Relaxed structures: amorphous La37Si33Al30 oxide

A learned potential made each cell by melting and quenching, and DFT then relaxed it at 0 K.

A cell of the glass, with its volume free (Al11La13O60Si12), relaxed in r2SCAN+rVV10:
96
Lattice="11.0161 0 0 0 11.0161 0 0 0 11.0161" pbc="T T T"
O 9.591 8.704 0.116
O 9.415 2.997 0.244
O 1.034 3.25 0.434
O 10.031 6.047 0.371
Si 10.703 7.512 0.512
Si 5.888 8.329 0.601
La 6.871 0.661 0.659
O 7.038 7.201 0.709
O 4.35 7.92 0.771
O 3.638 4.711 0.886
O 0.654 0.684 1.161
Al 10.777 2.285 1.156
La 8.062 4.769 1.193
O 6.652 2.671 1.688
O 6.249 9.517 1.668
O 2.292 9.814 1.872
O 1.953 6.321 2.05
O 10.868 7.943 2.108
O 3.004 1.287 2.28
Si 1.711 0.245 2.354
Si 3.129 5.227 2.357
La 8.42 8.69 2.447
O 8.335 0.147 2.602
O 9.965 2.271 2.701
O 8.65 6.338 2.898
O 4.317 6.127 3.061
Al 0.908 7.058 3.23
La 4.009 8.65 3.166
Si 6.478 3.013 3.261
O 2.589 4.119 3.391
O 6.612 4.621 3.366
Si 8.943 1.345 3.53
O 1.069 0.209 3.82
Al 3.857 1.263 3.842
O 5.135 2.453 3.888
O 7.752 2.387 4.093
Al 5.731 5.976 4.062
O 6.317 7.672 4.067
O 4.017 10.603 4.34
O 10.859 6.32 4.406
Si 9.242 6.388 4.376
O 2.06 7.717 4.397
O 9.599 0.921 4.95
Al 2.029 3.407 4.867
O 8.863 7.948 4.936
O 0.373 2.911 5.029
Al 0.327 1.137 5.083
O 2.923 1.893 5.184
O 8.719 5.419 5.533
Al 7.182 8.354 5.483
O 6.985 10.06 5.636
O 5.238 5.568 5.683
Si 2.284 7.85 6.023
O 3.905 8.053 6.137
O 5.407 1.133 6.347
La 9.331 3.361 6.276
O 2.715 4.211 6.271
La 4.892 3.376 6.496
O 1.516 9.152 6.535
La 3.101 10.841 6.578
O 0.828 0.764 6.711
Si 6.52 0.066 6.775
Al 5.03 6.878 6.853
O 6.651 7.549 6.906
O 1.748 6.655 7.008
La 10.264 7.111 7.125
O 0.038 4.54 7.339
O 7.856 0.799 7.41
Al 1.726 4.934 7.446
O 7.093 3.742 7.602
O 5.696 10.313 7.98
O 8.946 8.531 8.346
Al 0.398 0.846 8.374
O 4.781 6.398 8.509
O 9.894 1.89 8.55
O 9.228 5.84 8.611
Si 8.423 1.22 8.867
O 4.921 3.192 9.009
Si 6.511 3.513 9.105
La 7.298 6.86 9.085
O 3.555 9.337 9.088
O 1.905 1.158 9.231
O 2.089 4.678 9.156
O 10.982 10.353 9.168
Si 4.983 10.022 9.402
O 7.302 2.129 9.633
Al 9.494 9.569 9.589
La 10.681 4.336 9.781
O 8.463 10.984 9.911
O 6.078 8.979 10.102
O 6.895 4.674 10.161
La 3.223 6.458 10.208
O 4.813 0.251 10.437
La 1.854 10.025 10.545
O 0.999 7.708 10.571
La 3.083 2.679 10.684

A cell of the glass, with its volume free (Al11La15O63Si12), relaxed in r2SCAN+rVV10:
101
Lattice="11.3688 0 0 0 11.3688 0 0 0 11.3688" pbc="T T T"
O 3.148 1.562 0.079
O 10.536 9.707 0.136
Al 4.908 1.303 0.348
O 1.862 10.286 0.288
La 2.506 3.708 0.389
O 5.09 3.193 0.648
O 7.855 8.279 0.644
O 4.63 10.927 0.773
O 6.615 1.132 0.905
Si 8.194 1.461 0.886
O 3.721 8.285 1.01
Si 0.45 10.049 1.084
Al 3.304 9.905 1.263
O 8.251 3.027 1.384
O 9.821 5.102 1.561
La 6.688 10.078 1.627
La 9.788 7.713 1.856
O 8.712 0.434 2.026
O 0.638 8.712 2.037
O 0.168 11.342 2.015
Si 5.129 3.879 2.126
O 6.107 5.187 2.071
Si 9.084 3.908 2.436
O 3.606 4.253 2.526
Al 10.117 0.001 2.993
O 3.162 10.079 3.017
O 10.214 3.049 3.147
O 5.663 2.82 3.241
O 7.672 7.158 3.252
Si 6.932 5.749 3.374
O 9.579 9.754 3.429
O 5.345 0.184 3.621
O 8.151 4.6 3.572
O 5.583 9.049 3.589
Si 4.484 10.169 3.976
La 1.724 8.299 4.105
O 10.527 7.345 4.21
Si 5.303 1.659 4.333
O 10.285 0.915 4.502
Si 10.618 2.512 4.68
O 6.002 5.656 4.707
O 1.613 6.136 4.706
O 3.767 1.842 4.827
La 2.827 4.334 4.765
O 0.64 3.349 4.893
Al 10.026 8.882 4.896
O 3.836 9.999 5.444
O 6.454 1.796 5.453
La 6.839 8.015 5.5
La 10.801 5.5 5.707
O 0.179 9.32 5.711
O 9.567 3.103 5.783
O 8.753 9.207 6.001
La 8.211 0.186 6.18
La 7.212 4.02 6.182
O 6.33 10.254 6.232
O 1.244 0.924 6.282
Al 2.862 1.487 6.341
O 8.462 6.061 6.401
O 2.209 8.179 6.711
O 3.069 3.173 6.88
Al 4.752 10.511 6.885
Si 0.737 8.742 7.165
O 3.775 0.476 7.429
O 3.193 5.652 7.431
O 5.087 7.919 7.373
Al 0.379 0.265 7.599
Al 3.441 7.384 7.66
O 11.209 7.513 7.729
O 9.996 0.381 7.78
Si 3.679 4.162 8.03
O 10.996 4.802 8.039
O 5.299 4.09 8.097
O 8.134 3.775 8.206
O 0.831 10.01 8.178
O 7.389 0.44 8.396
La 9.009 6.17 8.635
O 5.217 10.211 8.708
Al 5.843 8.543 8.827
La 10.278 2.732 8.86
O 0.827 1.222 9.051
O 7.579 8.236 9.089
O 2.951 7.783 9.306
O 2.846 3.927 9.386
La 1.246 5.971 9.407
Si 6.25 11.357 9.425
La 2.72 0.205 9.7
La 9.218 10.448 9.736
O 5.323 1.209 9.945
La 6.755 3.65 10.021
O 7.266 5.811 10.308
O 5.374 7.769 10.345
O 9.229 4.151 10.458
O 6.994 10.469 10.559
Al 7.07 7.457 10.724
O 8.917 1.295 10.813
O 10.467 6.496 10.827
Al 3.701 7.405 10.915
O 0.323 4.193 11.076
O 2.831 5.922 11.191
Si 10.292 4.958 11.329

A cell of the glass, with its volume free (Al11La13O62Si13), relaxed in r2SCAN+rVV10:
99
Lattice="11.0451 0 0 0 11.0451 0 0 0 11.0451" pbc="T T T"
O 8.308 0.472 0.012
O 2.311 5.595 0.011
Al 1.31 7.013 0.276
O 0.845 2.184 0.392
O 7.73 6.322 0.431
O 1.88 10.682 0.497
Al 6.662 0.217 0.575
O 6.041 1.867 0.642
O 3.925 8.924 0.631
Al 9.238 7.06 0.97
La 10.472 10.749 1.053
O 8.884 8.754 1.196
O 11.043 4.406 1.574
Si 0.231 2.771 1.726
O 5.181 4.232 1.679
Si 5.277 2.603 1.888
O 7.867 3.828 1.895
O 5.251 7.108 1.936
O 2.022 7.403 1.85
O 6.503 10.103 1.881
O 3.72 2.159 2.01
O 9.911 1.943 2.061
Al 3.737 7.964 2.106
La 2.811 4.478 2.408
Al 7.948 9.409 2.54
O 9.556 6.4 2.565
O 1.204 2.628 3.034
Al 8.669 2.793 3.008
Si 10.526 5.174 2.965
La 6.818 5.679 2.976
La 2.607 0.42 3.197
O 0.562 10.145 3.182
O 8.974 10.647 3.153
O 6.065 2.222 3.257
O 3.536 9.075 3.431
O 0.809 5.591 3.743
O 9.722 4.068 3.818
O 7.63 8.238 3.864
O 3.459 6.17 3.999
La 1.353 7.867 4.191
Al 10.226 10.312 4.284
O 4.467 0.399 4.624
O 8.561 1.988 4.575
Al 5.142 1.991 4.739
O 3.829 3.265 4.673
O 9.991 8.679 4.937
La 5.37 9.441 4.874
O 7.077 4.25 4.989
O 5.887 6.746 5.093
Si 4.322 6.478 5.317
Si 8.475 8.208 5.317
O 1.831 1.293 5.473
La 10.955 2.693 5.46
Si 7.635 2.828 5.61
O 1.831 9.662 5.646
O 10.657 0.198 5.713
O 3.803 7.83 6.044
O 6.299 2.044 6.062
Si 3.356 3.856 6.101
Si 1.19 -0.001 6.201
O 1.803 4.448 6.183
O 7.627 9.349 6.158
O 8.576 6.892 6.253
O 4.275 5.209 6.385
O 0.939 7.041 6.692
O 8.652 3.357 6.778
La 6.836 5.368 7.062
O 3.583 2.813 7.263
Si 1.21 5.551 7.277
La 2.452 8.6 7.718
O 5.507 10.065 7.744
O 0.029 2.56 7.83
O 10.838 5.054 7.845
O 1.438 10.834 7.787
Al 7.298 9.712 7.868
Al 9.649 3.625 8.242
O 8.166 0.068 8.411
O 2.321 5.837 8.447
La 9.608 7.066 8.576
Al 4.624 2.93 8.658
O 6.08 3.836 8.67
O 7.592 8.216 8.788
O 8.591 5.077 8.864
O 4.547 1.273 9.127
Si 4.931 10.789 9.091
La 1.489 1.603 9.309
O 3.489 10.034 9.431
O 8.928 2.481 9.478
Si 8.974 0.828 9.576
O 3.502 3.778 9.727
O 4.562 6.364 9.711
O 10.493 0.29 9.783
Si 3.276 5.378 9.756
O 1.776 8.339 10.2
O 5.942 10.363 10.275
La 7.354 3.961 10.683
La 6.035 7.864 10.835
Si 2.718 9.541 10.824
O 10.631 6.95 10.946

A cell of the glass, with its volume free (Al12La14O63Si12), relaxed in r2SCAN+rVV10:
101
Lattice="11.1486 0 0 0 11.1486 0 0 0 11.1486" pbc="T T T"
La 10.289 2.174 0.048
O 5.527 2.881 0.03
O 2.463 0.861 0.343
O 6.893 5.029 0.301
O 3.197 5.205 0.413
O 4.21 9.656 0.597
La 0.929 5.949 0.764
Al 8.603 5.374 0.932
Al 6.986 3.256 1.093
O 10.148 4.362 1.219
La 4.675 7.001 1.182
O 8.862 0.333 1.331
La 4.768 0.699 1.253
O 2.262 7.786 1.295
O 10.202 8.911 1.376
Si 1.787 0.928 1.805
O 8.428 6.879 1.861
O 0.312 1.553 2.014
O 6.763 1.817 2.138
O 1.597 10.473 2.178
Si 9.693 7.725 2.381
Si 7.738 0.566 2.504
O 7.886 4.178 2.457
O 6.684 10.466 2.55
O 1.556 4.488 2.598
O 10.921 6.721 2.732
O 2.911 1.611 2.762
O 4.853 8.278 3.001
O 5.972 5.805 3.166
La 10.587 10.645 3.192
O 3.438 6.259 3.456
La 10.566 4.382 3.567
La 2.45 8.585 3.677
Si 7.121 4.851 3.763
O 9.273 8.508 3.777
Al 5.829 9.575 3.827
O 8.611 0.703 3.878
Si 2.406 5.091 3.856
O 4.139 10.456 3.947
Al 5.158 6.967 4.275
Al 2.68 2.24 4.362
O 3.268 3.879 4.549
O 8.32 5.756 4.549
O 6.623 8.174 4.633
O 0.977 2.146 4.812
Al 8.218 7.547 4.829
O 6.685 3.785 4.897
O 1.219 5.524 4.883
O 0.84 9.97 4.893
O 6.119 10.875 5.303
Si 4.522 0.035 5.354
O 3.998 1.578 5.361
O 3.953 7.819 5.442
O 10.231 3.616 5.893
O 5.547 5.969 5.879
La 8.331 0.362 6.236
Si 0.253 2.518 6.247
O 8.833 7.691 6.444
La 4.716 3.725 6.518
Al 0.745 9.581 6.592
O 3.809 10.468 6.617
Si 4.406 6.895 6.685
La 8.12 4.439 6.836
O 10.704 1.23 6.944
O 1.232 7.978 6.864
O 7.559 2.18 7.058
O 1.449 3.186 7.159
O 3.422 5.688 7.16
La 1.011 5.877 7.24
O 10.229 9.868 7.201
Si 9.046 8.791 7.591
O 5.075 7.736 7.862
O 1.497 10.68 7.86
O 7.826 9.749 8.005
Si 3.128 10.931 8.006
O 9.89 5.388 8.205
O 3.388 1.36 8.273
O 6.172 3.83 8.538
Al 10.943 0.42 8.641
Al 2.11 2.507 8.678
O 7.522 6.26 8.794
O 9.538 7.977 8.943
Al 5.996 7.052 9.115
Si 9.111 6.393 9.192
O 3.742 10.031 9.211
O 9.226 0.809 9.28
La 7.039 1.645 9.308
O 3.077 3.836 9.256
O 0.67 1.851 9.396
O 1.94 6.259 9.576
O 4.81 5.789 9.776
Si 3.18 5.288 9.94
O 11.014 10.405 10.089
Al 5.834 4.337 10.18
Al 5.151 9.673 10.267
O 6.064 8.18 10.415
O 6.263 10.993 10.524
O 9.475 6.163 10.72
La 8.835 9.855 10.651
O 8.165 2.83 10.987
La 1.888 9.598 10.998

A cell of the glass, with its volume free (Al11La13O60Si12), relaxed in r2SCAN+rVV10:
96
Lattice="10.8306 0 0 0 10.8306 0 0 0 10.8306" pbc="T T T"
Si 9.739 9.588 0.141
Al 3.884 0.02 0.192
O 1.633 4.788 0.157
O 5.181 9.808 0.56
O 8.889 2 0.699
Al 1.677 9.06 0.772
O 7.96 4.802 0.867
Si 9.568 5.117 0.939
Al 2.059 6.239 0.927
O 8.352 9.487 0.907
La 3.351 3.176 0.963
O 3.812 5.881 0.961
O 9.801 6.684 0.997
O 0.039 9.296 1.25
O 3.3 0.748 1.741
O 6.699 7.417 1.791
La 10.639 2.042 2.2
O 5.31 2.892 2.186
O 10.265 4.408 2.256
La 6.066 5.276 2.348
O 2.445 9.184 2.401
O 1.394 6.587 2.478
La 5.537 9.074 2.694
O 2.235 3.839 2.759
La 9.077 7.758 2.834
Si 2.755 10.721 3.041
O 6.667 0.789 3.332
Al 0.963 5.027 3.513
O 1.408 0.624 3.573
Si 5.902 2.265 3.558
Al 2.259 7.661 3.64
O 7.803 5.952 3.882
O 4.002 7.499 3.851
O 8.759 9.869 3.864
O 9.221 1.507 4.14
O 6.958 3.355 4.134
O 3.856 10.464 4.167
Si 7.997 0.418 4.288
O 0.462 3.528 4.498
O 10.466 6.049 4.588
O 4.781 2.227 4.746
O 2.145 6.033 4.742
La 9.113 4.033 4.949
O 5.455 5.592 4.936
O 6.635 8.063 4.874
O 1.102 8.377 4.865
Si 6.836 6.489 5.099
La 2.43 2.599 5.218
Al 3.839 6.277 5.392
La 10.802 10.437 5.377
O 7.331 0.215 5.749
Al 0.762 6.794 5.735
La 5.175 9.532 6.132
O 3.506 4.665 6.43
O 1.054 1.202 6.461
O 7.47 5.899 6.468
La 5.741 3.422 6.568
O 4.007 7.572 6.614
O 8.181 2.613 6.717
O 9.731 7.589 7.199
O 1.433 6.393 7.326
O 9.254 10.254 7.385
O 3.585 2.252 7.524
O 9.531 4.671 7.548
Al 7.515 0.124 7.593
O 5.888 1.156 7.661
Al 8.687 6.24 7.71
Al 2.4 4.977 7.795
O 0.751 9.416 7.863
O 6.654 9.396 7.872
Si 8.774 3.309 8.038
Si 10.023 8.973 8.035
O 3.685 10.46 7.959
Si 4.4 1.076 8.283
La 2.764 8.147 8.512
O 1.318 3.76 8.551
La 1.326 0.967 8.676
O 9.722 2.257 8.899
O 7.454 3.657 8.915
O 3.419 5.509 9.112
O 7.824 6.408 9.223
O 7.791 0.538 9.365
O 9.622 8.673 9.598
O 4.816 7.497 9.826
O 4.161 1.354 9.906
La 6.851 8.648 10.042
Si 8.985 1.316 10.096
Si 0.729 3.836 10.066
Al 7.318 4.955 10.05
Si 4.444 6.009 10.249
O 10.221 0.195 10.306
O 10.074 4.44 10.346
O 2.362 10.171 10.446
O 5.633 4.937 10.489
O 1.911 7.599 10.731
O 1.066 2.387 10.773

A cell of the glass, with its volume free (Al11La15O65Si13), relaxed in r2SCAN+rVV10:
104
Lattice="11.4422 0 0 0 11.4422 0 0 0 11.4422" pbc="T T T"
Si 0.775 8.521 0.046
O 2.408 1.077 0.092
O 0.863 10.132 0.147
O 3.931 6.304 0.2
O 6.585 10.119 0.174
Si 5.049 10.504 0.192
O 11.198 5.045 0.276
O 10.826 7.807 0.427
O 9.381 10.826 0.357
O 4.017 9.319 0.631
O 6.829 1.964 1.038
Al 2.563 2.538 1.056
Si 8.237 2.727 1.08
Al 3.509 7.739 1.111
O 4.69 0.19 1.325
O 1.771 7.954 1.253
O 6.164 5.747 1.357
O 9.419 1.614 1.529
O 4.16 2.935 1.664
Al 5.397 1.689 1.948
La 2.292 10.817 1.888
Si 9.319 11.436 1.873
La 11.433 6.187 2.311
O 1.639 1.879 2.437
O 8.213 3.749 2.424
O 10.725 10.937 2.585
O 8.092 10.967 2.749
O 3.977 7.457 2.781
O 1.709 4.612 2.897
La 4.003 4.984 2.944
La 7.311 6.694 3.111
O 9.506 7.271 3.123
O 10.651 3.676 3.328
Al 0.884 3.146 3.386
O 5.606 1.492 3.688
Si 9.117 3.563 3.783
O 4.092 10.275 3.8
Al 4.356 8.572 4.088
O 1.365 10.632 4.051
Si 11.197 10.61 4.132
O 5.793 5.446 4.383
O 6.119 8.464 4.407
La 6.622 10.925 4.417
O 8.59 2.291 4.68
O 8.657 4.831 4.715
Al 10.06 7.631 4.769
O 3.761 3.129 4.864
O 10.526 9.33 4.864
O 10.703 0.471 5.001
La 3.337 0.7 5.006
O 11.203 6.334 5.006
O 0.929 2.624 5.071
La 6.326 3.386 5.372
O 2.959 5.432 5.636
O 3.699 7.932 5.607
Si 0.11 1.513 5.907
O 8.653 7.37 5.867
Si 3.443 3.938 6.231
O 5.098 0.304 6.312
Al 8.795 1.556 6.32
Al 8.751 5.642 6.322
O 8.143 11.352 6.298
La 6.033 7.138 6.52
O 1.307 0.65 6.623
Si 3.063 6.808 6.579
La 0.367 4.854 6.747
O 10.41 2.156 6.841
O 7.163 5.208 6.908
O 4.81 3.916 7.095
O 1.605 6.969 7.224
O 7.528 2.336 7.317
O 2.295 3.546 7.286
O 9.74 5.057 7.635
La 9.127 9.641 7.629
O 1.748 9.656 7.586
O 4.106 6.509 7.772
Si 1.146 11.088 7.924
O 10.717 8.042 8.145
La 6.078 0.602 8.31
Al 1.004 8.244 8.266
O 6.875 8.463 8.27
O 11.024 11.021 8.37
O 1.906 0.39 9.119
La 7.662 4.053 9.052
La 3.537 4.364 9.289
O 0.863 4.992 9.339
O 8.052 11.163 9.284
O 4.286 2.131 9.358
O 8.032 6.307 9.441
Si 7.298 7.728 9.665
La 10.334 6.566 9.939
Al 3.307 0.864 10.038
O 1.217 8.01 10.005
O 5.668 4.873 10.226
O 8.525 8.648 10.232
O 4.568 11.051 10.162
O 11.348 2.722 10.36
La 11.202 0.581 10.568
Si 0.619 4.112 10.705
O 6.094 7.46 10.72
Al 8.081 10.27 10.788
O 8.524 3.454 11.128
Si 5.535 6.04 11.344
O 2.111 3.802 11.351
